Relaxed structures: P42/mnm MgF2(110) on C2/c Ta2O5(100)

4 cells of MgF2(110) on 3 of Ta2O5(100), with [1-11] along [011]; the film is strained by +2.6% and −0.7% in the plane and +0.1% along its normal. The learned potential PET-MAD placed the film on the substrate, for up to three pairs of terminations. DFT then relaxed up to 6 Å on each side of the interface, with the rest of the substrate held and the rest of the film rigid, and the same atoms of each slab alone.

The interface (96 F, 48 Mg, 90 O and 36 Ta atoms), relaxed in r2SCAN+rVV10:
270
Lattice="4.8378 5.5109 0 -9.6756 5.5109 0 0 0 51.2" pbc="T T F"
O -0.148 2.388 6.871
O -4.7 5.141 6.873
O 0.137 5.141 6.873
O -4.986 7.898 6.871
O -0.148 7.898 6.871
O -4.7 10.652 6.873
Ta -1.083 0.892 7.679
O -2.568 2.119 7.686
Ta -3.764 3.646 7.68
Ta 1.074 3.646 7.68
O -7.12 4.876 7.685
O -2.282 4.876 7.685
O 2.556 4.876 7.685
Ta -5.921 6.403 7.679
Ta -1.083 6.403 7.679
O -7.406 7.63 7.686
O -2.568 7.63 7.686
Ta -3.764 9.157 7.68
O -0.495 0.986 9.473
O -4.346 3.737 9.476
O 0.492 3.737 9.476
O -5.333 6.497 9.473
O -0.495 6.497 9.473
O -4.346 9.248 9.476
O -2.139 2.864 10.813
O -7.536 5.619 10.813
O -2.698 5.619 10.813
O 2.139 5.619 10.813
O -6.977 8.375 10.813
O -2.139 8.375 10.813
Ta -1.194 1.339 11.207
Ta -3.643 4.095 11.208
Ta 1.195 4.095 11.208
Ta -6.031 6.85 11.207
Ta -1.193 6.85 11.207
Ta -3.643 9.606 11.208
O 0.348 2.291 12.022
O -5.186 5.046 12.022
O -0.348 5.046 12.022
O -4.49 7.802 12.022
O 0.348 7.802 12.022
O -5.186 10.557 12.022
O -2.071 1.221 13.126
O -2.767 3.976 13.126
O 2.071 3.976 13.126
O -6.909 6.731 13.126
O -2.071 6.731 13.126
O -2.767 9.487 13.126
Ta -3.607 2.188 13.943
Ta 1.231 2.188 13.943
Ta -6.069 4.943 13.943
Ta -1.231 4.943 13.943
Ta 3.607 4.943 13.943
Ta -3.607 7.699 13.943
O 0.273 0.659 14.329
O -5.111 3.414 14.329
O -0.273 3.414 14.329
O -4.565 6.17 14.329
O 0.273 6.17 14.329
O -5.111 8.925 14.329
O -2.879 2.548 15.674
O 1.959 2.548 15.674
O -6.797 5.304 15.674
O -1.959 5.304 15.674
O 2.879 5.304 15.674
O -2.879 8.059 15.674
O -0.273 1.682 17.019
O -4.565 4.437 17.019
O 0.273 4.437 17.019
O -5.111 7.193 17.019
O -0.273 7.193 17.019
O -4.565 9.948 17.019
Ta -3.607 2.908 17.405
Ta 1.231 2.908 17.405
Ta -6.069 5.664 17.405
Ta -1.231 5.664 17.405
Ta 3.607 5.664 17.405
Ta -3.607 8.419 17.405
O -2.071 3.876 18.222
O 2.767 3.876 18.222
O -7.605 6.631 18.222
O -2.767 6.631 18.222
O 2.071 6.631 18.222
O -2.071 9.387 18.222
O 0.338 2.814 19.337
O -5.183 5.561 19.33
O -0.35 5.561 19.348
O 4.481 5.561 19.309
O -4.482 8.311 19.31
O -4.496 2.82 19.357
Ta -8.5 6.524 20.127
Ta -3.639 6.53 20.115
Ta -6.037 9.269 20.105
Ta -6.028 3.795 20.186
Ta -1.183 3.779 20.184
Ta 1.184 6.536 20.169
O -2.155 2.253 20.539
O -7.547 4.995 20.519
O -2.687 5 20.526
O 2.143 5.006 20.522
O -6.991 7.744 20.489
O -2.129 7.765 20.543
O -4.392 6.895 21.821
O -5.271 9.574 21.806
O 0.466 1.29 21.859
O 0.461 6.817 21.924
O -0.504 4.022 21.97
O -5.4 4.269 21.957
O -2.363 5.543 23.206
O -7.207 8.043 23.184
O -2.504 8.535 23.324
O -2.374 2.579 23.439
O 2.144 5.235 23.353
Ta -3.609 7.04 23.544
Ta -6.053 9.539 23.535
Ta 1.048 1.362 23.665
Ta -1.258 4.131 23.715
Ta 1.093 6.772 23.721
Ta -5.882 4.258 23.79
O 4.649 5.501 24.18
O -7.317 5.56 24.339
O -0.083 8.25 24.372
O -4.619 5.549 24.51
O -4.912 8.156 24.457
O 0.156 2.726 24.651
O -0.17 5.464 24.716
F -2.718 7.026 25.401
F -2.61 4.123 25.472
F 3.132 4.019 25.571
F 2.221 6.727 25.595
F -6.068 4.273 26.263
Mg -3.768 5.447 26.448
F -7.206 7.255 26.53
Mg -5.389 8.203 26.516
Mg -7.733 5.344 26.62
F 0.126 0.698 26.769
Mg 0.701 2.65 26.757
Mg -0.382 5.396 26.848
F -3.57 9.023 26.774
Mg -2.876 2.673 26.885
Mg 3.094 5.425 26.872
F 0.095 7.337 26.891
Mg -1.784 7.986 26.864
F 1.312 4.527 26.993
F -1.02 3.448 27.098
F -2.127 6.069 27.366
F -4.749 6.703 27.607
F -3.667 4.069 27.936
F -5.885 9.477 28.006
F 2.572 6.796 28.114
F -7.609 5.398 28.646
F 0.852 2.598 28.737
F -0.251 5.444 28.823
F -1.615 8.225 28.764
Mg -4.637 6.776 29.944
F -4.044 8.672 29.945
F -0.406 0.41 29.987
F -1.641 3.204 29.977
Mg -7.058 4.044 30.017
Mg -3.446 4.046 29.972
Mg 0.224 4.008 30.008
F -5.241 4.902 30
F 2.058 4.852 30.046
F -2.854 5.954 29.98
Mg -8.253 6.757 29.988
Mg -1 6.783 30.008
F -6.417 7.593 29.968
F 0.818 7.66 30.026
Mg -5.845 9.519 29.988
Mg -2.225 1.272 30.051
F 0.804 2.642 31.293
F -7.662 5.397 31.293
F -0.406 5.397 31.293
F -1.615 8.153 31.293
F -2.22 1.265 31.978
F -3.429 4.021 31.978
F -4.638 6.776 31.978
F -5.848 9.532 31.978
F 0.209 0.733 33.262
Mg -2.824 2.643 33.259
Mg 0.804 2.644 33.259
F -1.001 3.489 33.262
F -5.857 4.554 33.258
F 1.4 4.554 33.258
Mg -7.662 5.399 33.259
Mg -4.034 5.398 33.259
Mg -0.406 5.399 33.259
Mg 3.223 5.398 33.259
F -2.21 6.244 33.262
F -7.066 7.31 33.258
F 0.191 7.31 33.258
Mg -5.243 8.154 33.259
Mg -1.615 8.155 33.259
F -3.42 8.999 33.262
F -2.22 1.264 34.54
F -3.429 4.02 34.54
F -4.639 6.775 34.54
F -5.848 9.53 34.54
F 0.804 2.643 35.226
F -7.662 5.398 35.226
F -0.405 5.398 35.226
F -1.615 8.154 35.226
F -0.414 0.421 36.505
Mg -2.22 1.266 36.507
F -1.624 3.177 36.505
Mg -7.057 4.021 36.507
Mg -3.429 4.022 36.507
Mg 0.2 4.021 36.507
F -5.234 4.866 36.509
F 2.023 4.866 36.509
F -2.833 5.932 36.505
Mg -8.267 6.776 36.507
Mg -4.639 6.777 36.507
Mg -1.01 6.776 36.507
F -6.443 7.622 36.509
F 0.813 7.622 36.509
F -4.043 8.687 36.505
Mg -5.848 9.533 36.507
F 0.804 2.642 37.788
F -7.662 5.397 37.788
F -0.406 5.397 37.788
F -1.615 8.153 37.788
F -2.22 1.265 38.473
F -3.429 4.021 38.473
F -4.638 6.776 38.473
F -5.848 9.532 38.473
Mg -2.823 2.643 39.727
Mg -4.033 5.399 39.727
Mg 3.224 5.399 39.727
Mg -5.242 8.154 39.727
F 0.207 0.726 39.772
Mg 0.805 2.643 39.802
F -1.003 3.481 39.772
F -5.851 4.56 39.771
F 1.406 4.56 39.771
Mg -7.661 5.399 39.802
Mg -0.404 5.399 39.802
F -2.212 6.237 39.772
F -7.06 7.316 39.771
F 0.197 7.316 39.771
Mg -1.614 8.154 39.802
F -3.422 8.992 39.772
F -3.432 4.018 41.024
F -4.641 6.774 41.024
F 2.615 6.774 41.024
F -5.851 9.529 41.024
F 0.803 2.645 41.776
F -7.663 5.401 41.776
F -0.406 5.401 41.776
F -1.616 8.156 41.776
Mg -2.221 1.265 42.936
Mg -3.43 4.02 42.936
Mg -4.639 6.775 42.936
Mg -5.849 9.531 42.936
F -0.474 0.397 43.143
F -1.683 3.152 43.143
F -5.173 4.887 43.141
F 2.083 4.887 43.141
F -2.893 5.908 43.143
F -6.383 7.643 43.141
F 0.874 7.643 43.141
F -4.102 8.663 43.143
Mg -7.059 4.023 43.177
Mg 0.198 4.023 43.177
Mg -8.269 6.779 43.177
Mg -1.012 6.779 43.177
F 0.8 2.645 44.332
F -7.666 5.4 44.332
F -0.409 5.4 44.332
F -1.618 8.156 44.332

The strained slab of P42/mnm MgF2(110) alone (96 F and 48 Mg atoms), relaxed in r2SCAN+rVV10:
144
Lattice="4.8378 5.5109 0 -9.6756 5.5109 0 0 0 32" pbc="T T F"
F -2.226 1.267 6.556
F -3.435 4.022 6.556
F -4.644 6.778 6.556
F -5.854 9.533 6.556
F 0.264 0.757 7.749
Mg -2.83 2.645 7.694
F -0.946 3.513 7.749
Mg -4.039 5.4 7.695
Mg 3.217 5.4 7.694
F -2.155 6.268 7.75
F 0.124 7.287 7.749
Mg -5.249 8.156 7.695
F -3.365 9.024 7.749
F -5.923 4.532 7.75
F 1.334 4.532 7.75
F -7.132 7.287 7.75
Mg 0.799 2.645 7.942
Mg -7.668 5.4 7.942
Mg -0.411 5.4 7.942
Mg -1.62 8.155 7.942
F -2.224 1.267 9.11
F -3.434 4.023 9.111
F -4.643 6.778 9.111
F -5.853 9.534 9.111
F 0.798 2.644 9.859
F -7.668 5.399 9.859
F -0.411 5.399 9.859
F -1.621 8.155 9.859
F -0.416 0.428 11.119
Mg -2.225 1.267 11.081
F -1.625 3.183 11.118
Mg -3.434 4.022 11.081
F -5.243 4.86 11.119
F 2.014 4.86 11.118
F -2.834 5.939 11.118
Mg -4.644 6.777 11.081
F -6.453 7.616 11.118
F 0.804 7.616 11.119
F -4.044 8.694 11.118
Mg -5.853 9.533 11.081
Mg -7.062 4.022 11.154
Mg 0.194 4.022 11.154
Mg -8.272 6.777 11.154
Mg -1.015 6.777 11.154
F 0.799 2.644 12.41
F -7.667 5.399 12.41
F -0.41 5.399 12.41
F -1.62 8.155 12.41
F -2.224 1.267 13.095
F -3.434 4.023 13.095
F -4.643 6.778 13.095
F -5.853 9.534 13.095
F 0.204 0.735 14.379
Mg -2.829 2.645 14.377
Mg 0.799 2.646 14.377
F -1.006 3.491 14.379
F -5.861 4.556 14.375
F 1.395 4.556 14.375
Mg -7.667 5.401 14.377
Mg -4.038 5.4 14.377
Mg -0.41 5.401 14.377
Mg 3.219 5.4 14.377
F -2.215 6.246 14.379
F -7.071 7.312 14.375
F 0.186 7.312 14.375
Mg -5.248 8.156 14.377
Mg -1.62 8.157 14.377
F -3.424 9.002 14.379
F -3.434 4.022 15.658
F -4.644 6.777 15.658
F 2.613 6.777 15.658
F -5.853 9.532 15.658
F 0.799 2.645 16.343
F -7.667 5.4 16.343
F -0.41 5.4 16.343
F -1.62 8.156 16.343
F -0.419 0.423 17.623
Mg -2.224 1.268 17.624
F -1.628 3.179 17.623
Mg -7.062 4.023 17.624
Mg -3.434 4.024 17.624
Mg 0.195 4.023 17.624
F -5.239 4.868 17.627
F 2.018 4.868 17.627
F -2.838 5.934 17.623
Mg -8.271 6.778 17.624
Mg -4.643 6.779 17.624
Mg -1.015 6.778 17.624
F -6.448 7.624 17.627
F 0.809 7.624 17.627
F -4.047 8.689 17.623
Mg -5.853 9.535 17.624
F 0.799 2.644 18.905
F -7.667 5.399 18.905
F -0.41 5.399 18.905
F -1.62 8.155 18.905
F -2.224 1.267 19.591
F -3.434 4.023 19.591
F -4.643 6.778 19.591
F -5.853 9.534 19.591
Mg -2.828 2.645 20.844
Mg -4.037 5.401 20.844
Mg 3.219 5.401 20.844
Mg -5.247 8.156 20.844
F 0.202 0.728 20.89
Mg 0.8 2.645 20.92
F -1.007 3.483 20.89
F -5.855 4.562 20.889
F 1.402 4.562 20.889
Mg -7.666 5.401 20.92
Mg -0.409 5.401 20.92
F -2.217 6.239 20.89
F -7.065 7.318 20.889
F 0.192 7.318 20.889
Mg -1.619 8.156 20.92
F -3.426 8.994 20.89
F -3.437 4.02 22.141
F -4.646 6.776 22.141
F 2.611 6.776 22.141
F -5.856 9.531 22.141
F 0.798 2.647 22.893
F -7.668 5.403 22.893
F -0.411 5.403 22.893
F -1.62 8.158 22.893
Mg -3.435 4.022 24.053
Mg -4.644 6.777 24.053
Mg 2.613 6.777 24.053
Mg -5.854 9.533 24.053
F -0.478 0.399 24.261
F -1.688 3.154 24.261
Mg -7.064 4.025 24.295
Mg 0.193 4.025 24.295
F -5.178 4.889 24.258
F 2.079 4.889 24.258
F -2.897 5.91 24.261
Mg -8.273 6.781 24.295
Mg -1.017 6.781 24.295
F -6.388 7.645 24.258
F 0.869 7.645 24.258
F -4.107 8.665 24.261
F 0.796 2.647 25.449
F -7.671 5.402 25.449
F -0.414 5.402 25.449
F -1.623 8.158 25.449
